Relaxed structures from a DFT study of the reaction O-SiMe2(NMe2)* + H2O → O-SiMe2(OH)* + HNMe2 (co-reactant's ligand exchange; following O-H* + SiMe2(NMe2)2 → O-SiMe2(NMe2)* + HNMe2; the grafted Si is bonded to one O of the surface) on hydroxylated monoclinic HfO2(-111), with 2.3 terminal OH and 2.3 bridging OH per nm²

They can include metastable forms and reference structures, such as a clean host or a free molecule. Learned potentials proposed many of the starting structures, and made any amorphous part.

A slab (C4H25Hf36NO79Si), relaxed in r2SCAN+rVV10 with the first 45 atoms held:
146
Lattice="11.8704 0 0 -4.9449 11.0328 0 0 0 30" pbc="T T F"
H 5.751 0.775 6.004
H 0.148 4.439 6
H 6.411 8.122 6.001
O 6.536 0.742 6.556
O 0.933 4.409 6.553
O 7.196 8.091 6.554
H 7.313 2.317 6.789
H 1.708 5.995 6.787
H -3.897 9.674 6.787
O 7.827 3.063 7.194
O 2.221 6.74 7.193
O -3.384 10.418 7.194
O 10.59 0.437 7.717
O 4.985 4.115 7.717
O -0.62 7.793 7.717
O 4.18 0.523 7.891
O -1.425 4.201 7.891
O 4.84 7.878 7.891
O 1.743 1.992 8.309
Hf 9.5 2.307 8.263
O 8.008 5.67 8.308
Hf 3.895 5.984 8.263
O 2.403 9.348 8.307
Hf -1.71 9.662 8.263
Hf 6.26 0.164 8.485
O 8.253 0.694 8.528
Hf 3.756 2.563 8.468
Hf 0.655 3.841 8.484
O 2.648 4.372 8.528
Hf -1.849 6.241 8.467
Hf 6.92 7.519 8.484
O -2.957 8.05 8.527
Hf 4.416 9.918 8.467
Hf 0.508 0.409 8.787
Hf 6.774 4.087 8.787
Hf 1.168 7.764 8.787
O 5.817 2.116 9.188
O 0.213 5.793 9.187
O 6.478 9.47 9.187
O -0.556 2.245 9.378
O 5.71 5.923 9.378
O 0.104 9.6 9.378
O 8.502 3.201 9.728
O 2.897 6.879 9.728
O -2.708 10.556 9.728
O 3.695 2.763 10.428
O -1.905 6.447 10.436
O 4.363 10.117 10.433
O 6.612 0.146 10.787
O 1.009 3.832 10.787
O 7.278 7.505 10.8
O 0.205 0.294 10.938
O 6.468 3.981 10.939
O 0.864 7.657 10.946
Hf 5.496 1.97 11.282
Hf -0.113 5.658 11.29
Hf 6.156 9.331 11.293
Hf -0.271 2.276 11.538
O 4.219 0.41 11.599
O -1.38 4.088 11.608
Hf 5.993 5.959 11.58
O 4.887 7.768 11.61
Hf 0.386 9.639 11.585
O 9.628 1.679 11.672
Hf 8.507 3.494 11.748
O 4.019 5.361 11.686
Hf 2.913 7.181 11.748
O -1.587 9.029 11.698
Hf -2.69 10.845 11.751
Hf 8.361 0.123 11.974
Hf 2.756 3.796 11.97
Hf -2.851 7.462 11.997
O 1.767 1.787 12.339
O 2.435 9.153 12.345
O 8.034 5.466 12.353
O 7.229 1.956 12.496
O 1.636 5.644 12.51
O -3.973 9.307 12.524
O 4.546 2.988 12.817
O 5.221 10.347 12.845
O -1.062 6.646 12.852
O -0.281 2.537 13.572
O 5.985 6.225 13.615
O 0.391 9.933 13.608
O 8.809 3.508 13.908
O 3.23 7.227 13.944
O -2.399 10.904 13.948
O 8.045 0.013 14.054
O 2.393 3.654 14.052
O -3.204 7.313 14.095
Hf 1.479 1.689 14.478
Hf 7.728 5.35 14.497
Hf 2.115 9.064 14.48
O 5.604 1.367 14.804
Hf 7.587 1.916 14.811
Hf 4.516 3.201 14.765
O 0.028 5.055 14.809
Hf 2.02 5.608 14.759
Hf -1.097 6.866 14.81
Hf -3.602 9.282 14.779
Hf 5.168 10.596 14.799
O 6.265 8.75 14.857
O 0.254 0.104 15
Hf -1.269 3.466 15.029
O 6.523 3.753 15.001
O 0.929 7.438 14.988
Hf 4.982 7.165 15.144
O -1.503 8.874 15.218
Hf -0.64 10.836 15.182
O 4.081 5.166 15.291
O 9.672 1.581 15.433
O 3.261 1.722 15.536
O -2.343 5.309 15.561
O 3.909 9.127 15.559
O 0.417 2.703 16.118
O 6.723 6.351 16.125
O 1.133 10.033 16.109
H 0.906 3.45 16.514
H 1.651 10.788 16.497
H 7.237 7.039 16.58
O 7.343 1.307 16.754
O 1.907 5.215 16.813
O -3.615 8.894 16.783
H 2.653 4.683 17.109
H 8.169 1.273 17.244
H 3.118 6.478 17.209
O 3.882 7.11 17.162
H -0.233 7.857 17.225
H 3.525 8.007 17.24
H 1.505 0.551 17.388
H -1.592 6.701 17.456
N -1.557 10.599 17.593
H 2.856 1.609 17.797
C -1.121 7.625 17.82
Si -2.393 9.004 17.845
C 2.42 0.628 17.976
H 5.092 0.64 18.267
H 0.304 9.919 18.36
C -0.387 10.746 18.495
H -0.775 7.386 18.829
H 2.162 0.545 19.037
H -0.709 10.788 19.542
C -3.149 8.982 19.554
H -4.011 9.646 19.637
H -3.503 7.966 19.752
H -2.44 9.233 20.345

A slab (C2H18Hf36O79Si), relaxed in r2SCAN+rVV10 with the first 45 atoms held:
136
Lattice="11.8704 0 0 -4.9449 11.0328 0 0 0 30" pbc="T T F"
H 5.751 0.775 6.004
H 0.148 4.439 6
H 6.411 8.122 6.001
O 6.536 0.742 6.556
O 0.933 4.409 6.553
O 7.196 8.091 6.554
H 7.313 2.317 6.789
H 1.708 5.995 6.787
H -3.897 9.674 6.787
O 7.827 3.063 7.194
O 2.221 6.74 7.193
O -3.384 10.418 7.194
O 10.59 0.437 7.717
O 4.985 4.115 7.717
O -0.62 7.793 7.717
O 4.18 0.523 7.891
O -1.425 4.201 7.891
O 4.84 7.878 7.891
O 1.743 1.992 8.309
Hf 9.5 2.307 8.263
O 8.008 5.67 8.308
Hf 3.895 5.984 8.263
O 2.403 9.348 8.307
Hf -1.71 9.662 8.263
Hf 6.26 0.164 8.485
O 8.253 0.694 8.528
Hf 3.756 2.563 8.468
Hf 0.655 3.841 8.484
O 2.648 4.372 8.528
Hf -1.849 6.241 8.467
Hf 6.92 7.519 8.484
O -2.957 8.05 8.527
Hf 4.416 9.918 8.467
Hf 0.508 0.409 8.787
Hf 6.774 4.087 8.787
Hf 1.168 7.764 8.787
O 5.817 2.116 9.188
O 0.213 5.793 9.187
O 6.478 9.47 9.187
O -0.556 2.245 9.378
O 5.71 5.923 9.378
O 0.104 9.6 9.378
O 8.502 3.201 9.728
O 2.897 6.879 9.728
O -2.708 10.556 9.728
O 3.698 2.764 10.433
O -1.909 6.445 10.433
O 4.362 10.121 10.436
O 6.613 0.147 10.792
O 1.007 3.826 10.783
O 7.276 7.506 10.793
O 0.206 0.298 10.939
O 6.469 3.975 10.937
O 0.863 7.659 10.943
Hf 5.493 1.976 11.295
Hf -0.113 5.653 11.29
Hf 6.152 9.334 11.295
Hf -0.269 2.276 11.543
Hf 5.998 5.953 11.547
O 4.223 0.414 11.613
O -1.382 4.086 11.611
O 4.889 7.768 11.618
Hf 0.39 9.636 11.579
O 9.625 1.674 11.68
O 4.023 5.362 11.674
Hf 2.904 7.177 11.749
O -1.587 9.036 11.692
Hf 8.511 3.486 11.751
Hf -2.691 10.856 11.751
Hf 8.357 0.114 11.99
Hf 2.757 3.803 11.975
Hf -2.849 7.468 11.989
O 1.769 1.799 12.348
O 8.033 5.46 12.352
O 2.437 9.151 12.354
O 7.231 1.948 12.51
O 1.63 5.636 12.494
O -3.968 9.315 12.516
O 4.553 3.006 12.842
O -1.068 6.662 12.837
O 5.212 10.346 12.852
O -0.282 2.537 13.575
O 5.986 6.209 13.583
O 0.396 9.91 13.603
O 8.802 3.513 13.923
O 3.205 7.199 13.917
O -2.391 10.917 13.947
O 2.427 3.681 14.06
O -3.218 7.308 14.086
O 3.093 11.018 14.087
Hf 1.471 1.701 14.498
Hf 7.744 5.346 14.501
Hf 2.118 9.038 14.507
O 0.001 5.045 14.739
O 5.58 1.397 14.789
Hf 7.581 1.918 14.818
Hf 4.496 3.237 14.803
Hf 1.985 5.606 14.803
Hf -1.109 6.863 14.795
O 6.281 8.746 14.792
Hf -3.597 9.293 14.765
Hf 5.162 10.566 14.812
O 0.246 0.106 14.975
Hf -1.262 3.457 15.042
O 6.511 3.773 15.012
Hf 5.002 7.153 15.032
O 0.908 7.434 15.002
Hf -0.618 10.84 15.134
O -1.518 8.851 15.225
O 9.666 1.562 15.42
O 4.061 5.26 15.422
O 3.244 1.759 15.585
O -2.346 5.32 15.58
O 3.932 9.015 15.566
O 0.418 2.706 16.111
O 6.687 6.38 16.121
O 1.119 10.039 16.105
H 0.935 3.466 16.494
H 7.21 7.081 16.547
H 1.621 10.777 16.533
O 1.703 5.001 16.732
O 7.322 1.339 16.753
O -3.697 8.958 16.781
O -1.622 10.672 17.15
H 8.129 1.302 17.272
H 2.502 4.963 17.264
H 3.001 0.527 17.362
H -0.354 8.162 17.575
H -1.702 7.018 17.816
Si -2.512 9.347 17.81
C -1.285 7.984 18.121
H -1.032 7.899 19.181
H -3.902 10.879 19.154
C -3.234 10.042 19.372
H -3.827 9.281 19.886
H -2.462 10.386 20.064

A slab (C2H18Hf36O79Si), relaxed in r2SCAN+rVV10 with the first 45 atoms held:
136
Lattice="11.8704 0 0 -4.9449 11.0328 0 0 0 30" pbc="T T F"
H 5.751 0.775 6.004
H 0.148 4.439 6
H 6.411 8.122 6.001
O 6.536 0.742 6.556
O 0.933 4.409 6.553
O 7.196 8.091 6.554
H 7.313 2.317 6.789
H 1.708 5.995 6.787
H -3.897 9.674 6.787
O 7.827 3.063 7.194
O 2.221 6.74 7.193
O -3.384 10.418 7.194
O 10.59 0.437 7.717
O 4.985 4.115 7.717
O -0.62 7.793 7.717
O 4.18 0.523 7.891
O -1.425 4.201 7.891
O 4.84 7.878 7.891
O 1.743 1.992 8.309
Hf 9.5 2.307 8.263
O 8.008 5.67 8.308
Hf 3.895 5.984 8.263
O 2.403 9.348 8.307
Hf -1.71 9.662 8.263
Hf 6.26 0.164 8.485
O 8.253 0.694 8.528
Hf 3.756 2.563 8.468
Hf 0.655 3.841 8.484
O 2.648 4.372 8.528
Hf -1.849 6.241 8.467
Hf 6.92 7.519 8.484
O -2.957 8.05 8.527
Hf 4.416 9.918 8.467
Hf 0.508 0.409 8.787
Hf 6.774 4.087 8.787
Hf 1.168 7.764 8.787
O 5.817 2.116 9.188
O 0.213 5.793 9.187
O 6.478 9.47 9.187
O -0.556 2.245 9.378
O 5.71 5.923 9.378
O 0.104 9.6 9.378
O 8.502 3.201 9.728
O 2.897 6.879 9.728
O -2.708 10.556 9.728
O 3.699 2.765 10.433
O -1.909 6.445 10.433
O 4.362 10.121 10.436
O 6.613 0.147 10.792
O 1.007 3.826 10.782
O 7.277 7.506 10.793
O 0.206 0.298 10.939
O 6.469 3.975 10.937
O 0.863 7.658 10.943
Hf 5.493 1.976 11.295
Hf -0.113 5.653 11.29
Hf 6.152 9.334 11.295
Hf -0.269 2.276 11.543
Hf 5.998 5.953 11.547
O 4.223 0.414 11.612
O -1.382 4.086 11.611
O 4.889 7.768 11.618
Hf 0.39 9.636 11.579
O 9.625 1.674 11.68
O 4.023 5.362 11.674
Hf 2.904 7.177 11.749
O -1.587 9.036 11.692
Hf 8.511 3.486 11.751
Hf -2.69 10.856 11.751
Hf 8.357 0.114 11.99
Hf 2.757 3.803 11.975
Hf -2.849 7.468 11.989
O 1.769 1.799 12.348
O 8.033 5.46 12.352
O 2.438 9.15 12.353
O 7.231 1.948 12.51
O 1.63 5.636 12.494
O -3.967 9.315 12.516
O 4.553 3.006 12.842
O -1.068 6.662 12.838
O 5.212 10.346 12.852
O -0.281 2.538 13.575
O 5.986 6.209 13.583
O 0.397 9.911 13.602
O 8.802 3.513 13.923
O 3.205 7.199 13.917
O -2.391 10.918 13.946
O 2.427 3.681 14.061
O -3.218 7.308 14.086
O 3.093 11.018 14.087
Hf 1.472 1.701 14.497
Hf 7.744 5.346 14.501
Hf 2.119 9.039 14.507
O 0 5.045 14.741
O 5.58 1.397 14.788
Hf 7.581 1.918 14.817
Hf 4.496 3.237 14.803
Hf 1.985 5.606 14.803
Hf -1.109 6.863 14.796
O 6.281 8.746 14.793
Hf -3.597 9.293 14.764
Hf 5.162 10.566 14.812
O 0.247 0.105 14.976
Hf -1.262 3.456 15.042
O 6.51 3.773 15.012
Hf 5.002 7.152 15.032
O 0.908 7.434 15.002
Hf -0.618 10.841 15.133
O -1.518 8.853 15.221
O 9.666 1.562 15.42
O 4.061 5.26 15.422
O 3.245 1.758 15.585
O -2.346 5.319 15.58
O 3.932 9.015 15.566
O 0.418 2.705 16.111
O 6.687 6.379 16.12
O 1.118 10.039 16.104
H 0.934 3.465 16.495
H 7.21 7.081 16.545
H 1.621 10.778 16.532
O 1.704 5.003 16.732
O 7.322 1.34 16.752
O -3.694 8.952 16.78
O -1.62 10.665 17.15
H 8.131 1.301 17.27
H 2.505 4.964 17.261
H 3.002 0.517 17.374
H -0.336 8.163 17.553
H -1.678 7.006 17.763
Si -2.501 9.331 17.804
C -1.267 7.968 18.091
H -1.018 7.857 19.149
H -3.873 10.851 19.186
C -3.211 10.003 19.382
H -3.807 9.237 19.884
H -2.432 10.326 20.076

A slab (C2H18Hf36O79Si), relaxed in r2SCAN+rVV10 with the first 45 atoms held:
136
Lattice="11.8704 0 0 -4.9449 11.0328 0 0 0 30" pbc="T T F"
H 5.751 0.775 6.004
H 0.148 4.439 6
H 6.411 8.122 6.001
O 6.536 0.742 6.556
O 0.933 4.409 6.553
O 7.196 8.091 6.554
H 7.313 2.317 6.789
H 1.708 5.995 6.787
H -3.897 9.674 6.787
O 7.827 3.063 7.194
O 2.221 6.74 7.193
O -3.384 10.418 7.194
O 10.59 0.437 7.717
O 4.985 4.115 7.717
O -0.62 7.793 7.717
O 4.18 0.523 7.891
O -1.425 4.201 7.891
O 4.84 7.878 7.891
O 1.743 1.992 8.309
Hf 9.5 2.307 8.263
O 8.008 5.67 8.308
Hf 3.895 5.984 8.263
O 2.403 9.348 8.307
Hf -1.71 9.662 8.263
Hf 6.26 0.164 8.485
O 8.253 0.694 8.528
Hf 3.756 2.563 8.468
Hf 0.655 3.841 8.484
O 2.648 4.372 8.528
Hf -1.849 6.241 8.467
Hf 6.92 7.519 8.484
O -2.957 8.05 8.527
Hf 4.416 9.918 8.467
Hf 0.508 0.409 8.787
Hf 6.774 4.087 8.787
Hf 1.168 7.764 8.787
O 5.817 2.116 9.188
O 0.213 5.793 9.187
O 6.478 9.47 9.187
O -0.556 2.245 9.378
O 5.71 5.923 9.378
O 0.104 9.6 9.378
O 8.502 3.201 9.728
O 2.897 6.879 9.728
O -2.708 10.556 9.728
O 3.698 2.764 10.433
O -1.909 6.445 10.433
O 4.362 10.122 10.436
O 6.613 0.147 10.792
O 1.007 3.826 10.782
O 7.276 7.506 10.793
O 0.206 0.297 10.939
O 6.469 3.974 10.937
O 0.863 7.658 10.942
Hf 5.493 1.976 11.295
Hf -0.113 5.653 11.29
Hf 6.152 9.334 11.295
Hf -0.269 2.276 11.543
Hf 5.998 5.953 11.547
O 4.223 0.413 11.611
O -1.383 4.086 11.611
O 4.889 7.768 11.618
Hf 0.39 9.636 11.579
O 9.625 1.674 11.679
O 4.023 5.362 11.674
Hf 2.905 7.177 11.749
O -1.587 9.036 11.692
Hf 8.511 3.486 11.751
Hf -2.69 10.856 11.751
Hf 8.357 0.114 11.99
Hf 2.757 3.803 11.975
Hf -2.849 7.468 11.989
O 1.769 1.799 12.348
O 8.033 5.46 12.352
O 2.438 9.15 12.353
O 7.231 1.947 12.51
O 1.63 5.636 12.494
O -3.967 9.314 12.516
O 4.553 3.006 12.842
O -1.068 6.661 12.838
O 5.212 10.346 12.853
O -0.282 2.537 13.575
O 5.986 6.209 13.583
O 0.397 9.911 13.602
O 8.802 3.513 13.923
O 3.205 7.199 13.917
O -2.391 10.918 13.947
O 2.427 3.68 14.06
O -3.218 7.308 14.086
O 3.093 11.018 14.088
Hf 1.472 1.701 14.498
Hf 7.744 5.346 14.502
Hf 2.119 9.039 14.507
O 0 5.045 14.741
O 5.58 1.397 14.788
Hf 7.581 1.917 14.817
Hf 4.496 3.237 14.803
Hf 1.984 5.606 14.803
Hf -1.109 6.863 14.796
O 6.281 8.746 14.794
Hf -3.597 9.292 14.765
Hf 5.162 10.566 14.812
O 0.247 0.105 14.977
Hf -1.262 3.456 15.042
O 6.511 3.773 15.012
Hf 5.002 7.152 15.032
O 0.908 7.434 15.003
Hf -0.618 10.84 15.133
O -1.518 8.852 15.222
O 9.666 1.562 15.42
O 4.061 5.26 15.422
O 3.244 1.758 15.584
O -2.346 5.319 15.58
O 3.932 9.015 15.566
O 0.418 2.705 16.111
O 6.687 6.379 16.12
O 1.118 10.038 16.105
H 0.934 3.465 16.494
H 7.21 7.08 16.547
H 1.62 10.777 16.533
O 1.703 5.002 16.732
O 7.322 1.339 16.752
O -3.693 8.951 16.781
O -1.622 10.667 17.149
H 8.13 1.303 17.271
H 2.505 4.963 17.261
H 3 0.519 17.371
H -0.337 8.167 17.559
H -1.678 7.01 17.773
Si -2.503 9.334 17.806
C -1.268 7.973 18.098
H -1.019 7.867 19.157
H -3.884 10.852 19.177
C -3.216 10.011 19.379
H -3.806 9.244 19.886
H -2.439 10.345 20.071

A slab (C2H18Hf36O79Si), relaxed in r2SCAN+rVV10 with the first 45 atoms held:
136
Lattice="11.8704 0 0 -4.9449 11.0328 0 0 0 30" pbc="T T F"
H 5.751 0.775 6.004
H 0.148 4.439 6
H 6.411 8.122 6.001
O 6.536 0.742 6.556
O 0.933 4.409 6.553
O 7.196 8.091 6.554
H 7.313 2.317 6.789
H 1.708 5.995 6.787
H -3.897 9.674 6.787
O 7.827 3.063 7.194
O 2.221 6.74 7.193
O -3.384 10.418 7.194
O 10.59 0.437 7.717
O 4.985 4.115 7.717
O -0.62 7.793 7.717
O 4.18 0.523 7.891
O -1.425 4.201 7.891
O 4.84 7.878 7.891
O 1.743 1.992 8.309
Hf 9.5 2.307 8.263
O 8.008 5.67 8.308
Hf 3.895 5.984 8.263
O 2.403 9.348 8.307
Hf -1.71 9.662 8.263
Hf 6.26 0.164 8.485
O 8.253 0.694 8.528
Hf 3.756 2.563 8.468
Hf 0.655 3.841 8.484
O 2.648 4.372 8.528
Hf -1.849 6.241 8.467
Hf 6.92 7.519 8.484
O -2.957 8.05 8.527
Hf 4.416 9.918 8.467
Hf 0.508 0.409 8.787
Hf 6.774 4.087 8.787
Hf 1.168 7.764 8.787
O 5.817 2.116 9.188
O 0.213 5.793 9.187
O 6.478 9.47 9.187
O -0.556 2.245 9.378
O 5.71 5.923 9.378
O 0.104 9.6 9.378
O 8.502 3.201 9.728
O 2.897 6.879 9.728
O -2.708 10.556 9.728
O 3.697 2.754 10.441
O -1.91 6.448 10.43
O 4.366 10.106 10.432
O 6.609 0.168 10.806
O 1.009 3.815 10.794
O 7.274 7.51 10.785
O 0.203 0.298 10.939
O 6.47 3.967 10.939
O 0.859 7.659 10.947
Hf 5.472 1.978 11.289
Hf -0.108 5.664 11.289
Hf 6.166 9.327 11.298
Hf 5.995 5.953 11.542
O 4.219 0.415 11.626
Hf -0.274 2.268 11.556
O -1.376 4.088 11.595
O 4.891 7.764 11.624
Hf 0.387 9.644 11.622
O 9.603 1.682 11.667
Hf 8.53 3.522 11.725
O 4.021 5.344 11.669
Hf 2.903 7.167 11.745
O -1.58 9.042 11.705
Hf -2.692 10.852 11.773
Hf 8.373 0.088 11.96
Hf 2.751 3.795 11.992
Hf -2.851 7.478 11.986
O 8.03 5.48 12.328
O 2.447 9.141 12.328
O 1.751 1.793 12.371
O 7.227 1.96 12.543
O 1.627 5.633 12.488
O -3.964 9.315 12.512
O -1.076 6.662 12.832
O 5.221 10.367 12.837
O 4.57 2.971 12.878
O -0.348 2.475 13.6
O 5.966 6.165 13.573
O 0.429 9.94 13.639
O 8.824 3.554 13.865
O 3.193 7.185 13.911
O -2.426 10.902 13.996
O 2.405 3.685 14.052
O -3.233 7.31 14.074
O 3.1 11.003 14.054
Hf 1.457 1.68 14.521
Hf 7.744 5.371 14.491
Hf 2.113 9.014 14.486
Hf 7.585 1.951 14.602
O -0.022 5.023 14.724
O 6.243 8.735 14.676
Hf 4.505 3.252 14.836
Hf 1.967 5.587 14.809
Hf -1.124 6.874 14.793
Hf -3.6 9.281 14.816
Hf 5.146 10.539 14.803
O 0.2 0.09 15.045
O 6.558 3.778 15.019
Hf 4.998 7.148 15.014
O 0.898 7.406 14.991
O 5.69 1.443 15.082
Hf -1.283 3.466 15.061
O -1.549 8.824 15.249
Hf -0.646 10.864 15.305
O 4.049 5.245 15.429
O 9.448 1.606 15.497
O 3.249 1.79 15.5
O -2.355 5.323 15.588
O 3.937 8.998 15.568
O 0.375 2.697 16.117
O 6.676 6.395 16.09
O 1.21 9.99 16.078
H 0.894 3.439 16.526
H 7.191 7.142 16.471
O 1.671 5 16.737
O -3.907 8.762 16.741
H 1.232 9.764 17.009
O -1.202 10.779 17.171
H 2.458 4.942 17.286
H -1.316 10.011 17.747
H 1.528 0.457 18.191
H 11.666 0.13 18.297
Si -3.825 9.082 18.333
C -4.169 10.866 18.678
H 5.844 8.102 18.893
O -2.279 8.803 18.895
H 7.103 6.878 18.995
H -2.017 7.884 18.977
C 6.876 7.925 19.21
H 0.8 0.042 19.75
H 6.916 8.064 20.292
